MgIr2Se6 (Cmmm)

MgIr2Se6 was built from MgIr2O6 (P42/mnm; itself a constructed crystal) by rearranging the Mg and Ir atoms into a pattern of space group Cmmm, then replacing O by Se.

Method
We optimised the atoms and lattice with plane-wave r2SCAN in VASP, keeping the symmetry. For comparison we relaxed it with PBEsol (Quantum ESPRESSO) and the machine-learned potential MACE-MPA-0.

Computing times, on virtual CPUs of a shared Intel Xeon server
Method | k-points | One run
r2SCAN (VASP) | 6×6×3 | not given
PBEsol (Quantum ESPRESSO) | 6×6×3 | 3.9 min on 16 CPUs
MS1 (VASP) | 6×6×3 | not given
r2SCAN+rVV10 (VASP) | 6×6×3 | not given
MACE-MPA-0 | n/a | under 1 s on 1 CPU
One run is the wall time to compute the 18-atom cell from scratch, at fixed geometry with those k-points, plus any analysis of its bands, orbitals and charges, which differs between methods.

A machine-learned potential finds that this structure, once disturbed, distorts and gains at least 201 meV per atom. The density of states is a broadened average over interpolated bands, and can be 20% or more from the value at the Fermi level itself.

Structure
The crystal is orthorhombic (Cmmm). Its primitive cell in POSCAR format:
MgIr2Se6
1.0
5.8161 0.0469 0
0.0469 5.8161 0
0 0 11.6614
Se Mg Ir
12 2 4
Direct
0.3241 0.3241 0.9982
0.6929 0.6929 0.9982
0.2054 0.8116 0.505
0.8116 0.2054 0.505
0.3241 0.3241 0.3351
0.7025 0.7025 0.6667
0.2054 0.8116 0.8283
0.8084 0.2087 0.1667
0.6929 0.6929 0.3351
0.3145 0.3145 0.6667
0.8116 0.2054 0.8283
0.2087 0.8084 0.1667
0.0085 0.0085 0.0006
0.0085 0.0085 0.3328
0.5085 0.5085 0.5007
0.0085 0.0085 0.6667
0.5085 0.5085 0.8326
0.5085 0.5085 0.1667

Properties
Property | r2SCAN | PBEsol | MACE-MPA-0
Formation energy (eV/atom) | −0.272 | −0.195 | −0.160
Volume per atom (Å³) | 21.91 | 21.42 | 22.73
Density of states within 0.4 eV of E_F (states/eV per atom) | 0.80 | 0.79 | n/a

It has no band gap in r2SCAN, and the states at the Fermi level are mainly Se p and Ir d.

Stability
At 0 K, MACE-MPA-0 finds it unstable, with imaginary vibration at the zone centre (down to 77i cm⁻¹).